Relaxed surfaces of Rh2SbBi (P21/m)

Miller indices refer to the conventional cell with roughly a = 5.6 Å, b = 4.0 Å, c = 7.0 Å, beta = 90.3°. A slab's termination, or an adsorbate's site, needn't be the most stable one. Unless it was free, the lattice is the bulk crystal's, which may come from another functional.

A (001) slab (4 Bi, 8 Rh and 4 Sb atoms), relaxed in RPBE:
16
Lattice="4.1148 0 0 0 5.7452 0 0 0 27.4749" pbc="T T F"
Bi 3.086 1.743 7.405
Rh 1.029 0.111 8.602
Rh 1.029 2.925 8.936
Sb 3.086 4.524 9.519
Sb 1.029 1.271 10.916
Rh 3.086 2.879 11.649
Rh 3.086 0.003 12.042
Bi 1.029 4.145 13.132
Bi 3.086 1.601 14.343
Rh 1.029 5.742 15.433
Rh 1.029 2.867 15.826
Sb 3.086 4.475 16.559
Sb 1.029 1.221 17.956
Rh 3.086 2.82 18.539
Rh 3.086 5.634 18.873
Bi 1.029 4.002 20.07

A (001) slab with H added as an adsorbate (8 Bi, 1 H, 16 Rh and 8 Sb atoms), relaxed in RPBE with the first 24 atoms held:
33
Lattice="4.1148 5.7452 0 -4.1148 5.7452 0 0 0 27.4749" pbc="T T F"
Bi -1.029 1.743 6.155
Bi -1.029 7.489 6.155
Rh -3.086 5.856 7.352
Rh 1.029 5.856 7.352
Rh 1.029 2.925 7.686
Rh 1.029 8.67 7.686
Sb -1.029 4.524 8.269
Sb 3.086 4.524 8.269
Sb -3.086 7.016 9.666
Sb 1.029 7.016 9.666
Rh -1.029 2.879 10.399
Rh -1.029 8.624 10.399
Rh -1.029 5.748 10.792
Rh 3.086 5.748 10.792
Bi 1.029 4.145 11.882
Bi 1.029 9.89 11.882
Bi -1.029 1.601 13.093
Bi -1.029 7.346 13.093
Rh -3.086 5.742 14.183
Rh 1.029 5.742 14.183
Rh 1.029 2.867 14.576
Rh 1.029 8.612 14.576
Sb -1.029 4.475 15.309
Sb 3.086 4.475 15.309
Sb -3.06 6.944 16.656
Sb 0.987 6.944 16.656
Rh -1.037 8.605 17.306
Rh -1.036 2.775 17.378
Rh -1.037 5.615 17.639
Rh 3.078 5.697 17.7
H -1.038 1.514 18.594
Bi 1.055 4.03 18.854
Bi 0.988 9.776 18.854
